Relaxed structures: Cmcm CaSO4(010) on P21 HfZrO4(001) [ferroelectric hafnia (100)]

1 cell of CaSO4(010) on 2 of HfZrO4(001), with [100] along [110]; the film is strained by +2.9% and +2.4% in the plane and −1.1% along its normal. The learned potential PET-MAD placed the film on the substrate, for up to three pairs of terminations. DFT then relaxed up to 6 Å on each side of the interface, with the rest of the substrate held and the rest of the film rigid, and the same atoms of each slab alone.

The interface (12 Ca, 16 Hf, 112 O, 12 S and 16 Zr atoms), relaxed in r2SCAN+rVV10:
168
Lattice="5.0394 5.0603 0 -5.0394 5.0603 0 0 0 53.76" pbc="T T F"
O -0.033 1.251 7.048
O -0.033 6.311 7.048
O -2.488 3.938 7.223
O 2.551 3.938 7.223
Zr -1.22 2.526 8.006
Zr -1.22 7.587 8.006
Zr -3.819 5.111 8.156
Zr 1.22 5.111 8.156
O -2.753 6.674 8.859
O 2.286 6.674 8.859
O -0.081 3.786 9.129
O -0.081 8.847 9.129
O -0.124 1.265 9.652
O -0.124 6.325 9.652
O -2.727 4.186 9.977
O 2.312 4.186 9.977
Hf 1.201 2.529 10.584
Hf 1.201 7.589 10.584
Hf -1.18 5.081 10.901
Hf 3.86 5.081 10.901
O -2.212 6.807 11.477
O 2.828 6.807 11.477
O 0.189 3.791 11.886
O 0.189 8.852 11.886
O 0.182 1.266 12.203
O 0.182 6.327 12.203
O -2.145 4.362 12.69
O 2.894 4.362 12.69
Zr -1.181 2.51 13.22
Zr -1.181 7.57 13.22
Zr -3.864 5.04 13.55
Zr 1.175 5.04 13.55
O -2.9 6.892 14.081
O 2.14 6.892 14.081
O -0.198 3.784 14.624
O -0.198 8.844 14.624
O -0.207 1.252 14.794
O -0.206 6.313 14.794
O -2.866 4.335 15.319
O 2.173 4.335 15.319
Hf 1.164 2.516 15.841
Hf 1.164 7.576 15.841
Hf -1.168 5.046 16.177
Hf 3.871 5.046 16.177
O -2.177 6.865 16.698
O 2.862 6.865 16.698
O 0.202 3.782 17.224
O 0.202 8.843 17.224
O 0.193 1.254 17.394
O 0.193 6.314 17.394
O -2.144 4.362 17.937
O 2.895 4.362 17.937
Zr -1.18 2.51 18.467
Zr -1.18 7.57 18.467
Zr -3.863 5.04 18.797
Zr 1.176 5.04 18.797
O -2.899 6.892 19.328
O 2.141 6.892 19.328
O -0.196 3.784 19.871
O -0.196 8.844 19.871
O -0.205 1.252 20.04
O -0.205 6.313 20.04
O -2.865 4.335 20.566
O 2.174 4.335 20.566
Hf 1.165 2.516 21.088
Hf 1.165 7.576 21.088
Hf -1.167 5.046 21.423
Hf 3.872 5.046 21.423
O -2.176 6.865 21.945
O 2.863 6.865 21.945
O 0.198 3.789 22.435
O 0.202 8.853 22.425
O 0.173 1.251 22.725
O 0.18 6.317 22.698
O -2.159 4.323 23.192
O 2.878 4.326 23.174
Zr -1.19 2.526 23.746
Zr -1.179 7.59 23.737
Zr 1.189 5.045 24.03
Zr -3.84 5.045 24.068
O -2.831 6.824 24.616
O 2.225 6.799 24.635
O -0.13 3.774 25.023
O -0.104 8.815 24.99
O -0.087 1.19 25.546
O -0.111 6.263 25.474
O 2.237 4.212 25.792
O -2.775 4.214 25.89
Hf 1.255 2.535 26.434
Hf 1.182 7.631 26.442
Hf -1.115 4.966 26.683
Hf 3.733 5.086 26.693
O -2.303 6.578 27.327
O 2.718 6.707 27.313
O -0.184 8.707 27.538
O -0.157 3.443 27.58
O 0.341 5.985 28.352
O 2.259 4.401 28.587
S 1.278 5.261 29.307
Ca -1.288 7.707 29.367
O -3.028 6.133 29.795
O 0.218 9.558 29.916
O 1.99 6.256 30.131
O 0.448 4.447 30.217
Ca -1.246 2.763 30.654
S -3.872 5.311 30.666
O -2.996 4.438 31.513
O 0.394 1.155 31.587
O 2.859 3.606 31.602
O -0.479 6.964 31.598
Ca 1.214 5.317 32.442
S -1.32 7.829 32.468
O -0.442 3.6 32.743
O 2.866 7.034 32.728
O -0.472 8.674 33.342
O -2.143 6.989 33.372
S -1.31 2.781 33.632
Ca -3.823 5.302 33.662
O -0.512 1.888 34.5
O -2.113 3.667 34.502
O 2.005 4.42 34.653
O 0.408 6.199 34.651
S 1.206 5.31 35.522
Ca -1.313 7.84 35.502
O -2.949 6.102 35.805
O 0.325 9.574 35.806
O 0.322 4.515 36.402
O 2.09 6.105 36.4
Ca -1.311 2.778 36.706
S -3.833 5.308 36.688
O 0.406 1.137 37.558
O -3.031 4.419 37.557
O 2.927 3.669 37.707
O -0.515 6.95 37.71
Ca 1.207 5.31 38.558
S -1.314 7.841 38.578
O -0.429 3.572 38.862
O 2.844 7.044 38.863
O -2.197 7.045 39.458
O -0.43 8.635 39.457
S -1.313 2.778 39.744
Ca -3.831 5.308 39.763
O -0.512 1.888 40.613
O -2.113 3.667 40.615
O 2.005 4.42 40.766
O 0.408 6.199 40.764
S 1.205 5.31 41.627
Ca -1.314 7.841 41.681
O -2.997 6.154 41.922
O 0.372 9.521 41.921
O 0.33 4.507 42.516
O 2.08 6.115 42.516
S -3.832 5.307 42.805
Ca -1.312 2.779 42.869
O 0.359 1.086 43.68
O -2.984 4.466 43.679
O 2.874 3.62 43.956
O -0.459 6.998 43.958
Ca 1.207 5.31 44.568
S -1.313 7.839 44.862
O -0.455 3.623 44.998
O 2.873 6.99 44.996
O -2.165 6.976 45.695
O -0.464 8.704 45.696
Ca -3.831 5.309 45.843
S -1.312 2.778 45.906
O -0.446 1.9 46.701
O -2.181 3.657 46.697

The strained slab of Cmcm CaSO4(010) alone (12 Ca, 48 O and 12 S atoms), relaxed in r2SCAN+rVV10:
72
Lattice="5.0394 5.0603 0 -5.0394 5.0603 0 0 0 32" pbc="T T F"
O 2.07 4.431 6.932
O 0.335 6.187 6.936
S 1.203 5.308 7.727
Ca -1.315 7.84 7.789
O -2.986 6.173 7.936
O 0.352 9.507 7.937
O 0.349 4.461 8.637
O 2.06 6.154 8.636
S -3.836 5.309 8.771
Ca -1.316 2.779 9.066
O 0.351 1.09 9.675
O -2.982 4.468 9.674
O 2.875 3.618 9.951
O -0.467 6.997 9.953
Ca 1.203 5.309 10.765
S -1.316 7.838 10.826
O -0.445 3.585 11.118
O 2.848 7.035 11.118
O -2.151 6.992 11.71
O -0.482 8.686 11.71
S -1.318 2.779 12.008
Ca -3.836 5.311 11.952
O -0.516 1.889 12.867
O -2.118 3.668 12.869
O 2 4.421 13.02
O 0.403 6.2 13.018
S 1.201 5.311 13.889
Ca -1.317 7.841 13.868
O -2.954 6.103 14.172
O 0.32 9.575 14.173
O 0.318 4.515 14.769
O 2.085 6.106 14.767
Ca -1.316 2.779 15.073
S -3.837 5.309 15.055
O 0.402 1.138 15.925
O -3.036 4.419 15.924
O 2.923 3.67 16.074
O -0.52 6.951 16.077
Ca 1.202 5.311 16.925
S -1.319 7.841 16.945
O -0.434 3.573 17.229
O 2.84 7.044 17.23
O -2.202 7.045 17.825
O -0.435 8.636 17.824
S -1.318 2.779 18.111
Ca -3.836 5.309 18.129
O -0.516 1.889 18.98
O -2.118 3.668 18.982
O 2 4.421 19.133
O 0.403 6.2 19.131
S 1.201 5.311 19.994
Ca -1.318 7.842 20.048
O -3.002 6.154 20.289
O 0.368 9.521 20.288
O 0.326 4.508 20.883
O 2.075 6.116 20.883
Ca -1.317 2.779 21.236
S -3.837 5.308 21.172
O 0.355 1.087 22.047
O -2.989 4.467 22.046
O 2.869 3.621 22.323
O -0.464 6.999 22.325
Ca 1.203 5.31 22.935
S -1.318 7.84 23.229
O -0.459 3.624 23.364
O 2.868 6.991 23.363
O -2.169 6.977 24.062
O -0.468 8.704 24.063
Ca -3.835 5.31 24.21
S -1.317 2.778 24.273
O -0.45 1.901 25.068
O -2.186 3.657 25.064

The interface (12 Ca, 16 Hf, 112 O, 12 S and 16 Zr atoms), relaxed in r2SCAN+rVV10:
168
Lattice="5.0394 5.0603 0 -5.0394 5.0603 0 0 0 53.76" pbc="T T F"
O 0.007 1.216 7.048
O 0.007 6.276 7.048
O -2.554 3.902 7.238
O 2.485 3.902 7.238
Hf 1.207 2.496 7.978
Hf 1.207 7.556 7.978
Hf -1.23 5.092 8.16
Hf 3.81 5.092 8.16
O -2.33 6.633 8.844
O 2.71 6.633 8.844
O 0.101 3.769 9.086
O 0.101 8.83 9.086
O 0.096 1.246 9.632
O 0.096 6.306 9.632
O -2.263 4.206 9.973
O 2.776 4.206 9.973
Zr -1.208 2.51 10.588
Zr -1.208 7.57 10.588
Zr -3.85 5.065 10.88
Zr 1.189 5.065 10.88
O -2.867 6.83 11.47
O 2.172 6.829 11.47
O -0.178 3.786 11.903
O -0.178 8.846 11.903
O -0.197 1.26 12.207
O -0.196 6.321 12.207
O -2.868 4.335 12.686
O 2.172 4.335 12.686
Hf 1.163 2.516 13.208
Hf 1.163 7.576 13.208
Hf -1.169 5.046 13.543
Hf 3.87 5.046 13.543
O -2.179 6.865 14.065
O 2.861 6.865 14.065
O 0.201 3.782 14.591
O 0.201 8.843 14.591
O 0.192 1.254 14.76
O 0.192 6.314 14.76
O -2.145 4.362 15.303
O 2.894 4.362 15.303
Zr -1.181 2.51 15.834
Zr -1.181 7.57 15.834
Zr -3.864 5.04 16.164
Zr 1.175 5.04 16.164
O -2.9 6.892 16.694
O 2.14 6.892 16.694
O -0.198 3.784 17.237
O -0.198 8.844 17.237
O -0.207 1.252 17.407
O -0.206 6.313 17.407
O -2.866 4.335 17.933
O 2.173 4.335 17.933
Hf 1.164 2.516 18.454
Hf 1.164 7.576 18.454
Hf -1.168 5.046 18.79
Hf 3.871 5.046 18.79
O -2.177 6.865 19.312
O 2.862 6.865 19.312
O 0.202 3.782 19.837
O 0.202 8.843 19.837
O 0.193 1.254 20.007
O 0.193 6.314 20.007
O -2.144 4.362 20.55
O 2.895 4.362 20.55
Zr -1.18 2.51 21.081
Zr -1.18 7.57 21.081
Zr -3.863 5.04 21.411
Zr 1.176 5.04 21.411
O -2.899 6.892 21.941
O 2.141 6.892 21.941
O -0.195 3.794 22.429
O -0.191 8.852 22.438
O -0.195 1.256 22.711
O -0.188 6.311 22.74
O -2.85 4.299 23.188
O 2.19 4.301 23.167
Hf 1.165 2.539 23.718
Hf 1.177 7.595 23.726
Hf 3.854 5.052 24.029
Hf -1.199 5.058 24.071
O -2.259 6.799 24.61
O 2.765 6.765 24.63
O 0.128 3.776 24.976
O 0.144 8.842 24.999
O 0.095 1.216 25.436
O 0.063 6.274 25.5
O 2.839 4.24 25.779
O -2.232 4.242 25.873
Zr -1.185 2.568 26.45
Zr -1.263 7.608 26.44
Zr 1.295 5.098 26.647
Zr -3.915 4.977 26.66
O -2.767 6.617 27.335
O 2.287 6.736 27.312
O 0.181 3.676 27.538
O 0.168 8.528 27.582
O -0.371 0.961 28.351
O 2.786 4.41 28.587
S 3.749 5.284 29.308
Ca 1.281 2.667 29.368
O -2.009 6.142 29.777
O -0.236 4.488 29.931
O 3.023 6.267 30.135
O -0.445 9.543 30.217
S -1.18 5.322 30.664
Ca 1.232 7.846 30.655
O -2.071 4.468 31.516
O 0.471 1.921 31.6
O 2.174 3.621 31.602
O -0.404 6.229 31.58
Ca 3.813 5.339 32.44
S 1.311 2.787 32.469
O 2.16 7.055 32.729
O 0.427 8.68 32.744
O 0.462 3.634 33.339
O -2.908 7.01 33.376
S 1.295 7.861 33.632
Ca -1.229 5.323 33.661
O -2.94 3.687 34.502
O 0.498 6.968 34.5
O -0.422 1.158 34.651
O 3.021 4.44 34.653
Ca 1.299 2.8 35.502
S 3.82 5.33 35.522
O -0.339 4.533 35.806
O -2.104 6.122 35.805
O 2.936 6.125 36.4
O -0.336 9.595 36.402
S -1.221 5.328 36.688
Ca 1.297 7.858 36.706
O -2.022 4.438 37.557
O -0.42 6.217 37.558
O 0.501 1.909 37.71
O 2.098 3.689 37.708
S 1.3 2.8 38.578
Ca 3.818 5.33 38.558
O 2.181 7.063 38.863
O 0.415 8.652 38.862
O 0.416 3.594 39.457
O -2.856 7.064 39.458
S 1.299 7.858 39.745
Ca -1.222 5.328 39.763
O -2.94 3.687 40.615
O 0.498 6.968 40.613
O -0.422 1.158 40.764
O 3.021 4.44 40.766
S 3.82 5.33 41.627
Ca 1.3 2.8 41.681
O -0.386 4.48 41.921
O -2.057 6.173 41.922
O 2.945 6.135 42.516
O -0.344 9.587 42.516
S -1.221 5.327 42.805
Ca 1.298 7.859 42.869
O -2.07 4.486 43.679
O -0.373 6.166 43.68
O 0.445 1.958 43.958
O 2.152 3.64 43.956
Ca 3.818 5.329 44.568
S 1.299 2.799 44.862
O 2.152 7.01 44.996
O 0.441 8.703 44.998
O 0.45 3.663 45.696
O -2.889 6.996 45.695
Ca -1.223 5.329 45.844
S 1.298 7.858 45.906
O -2.872 3.676 46.697
O 0.432 6.98 46.701
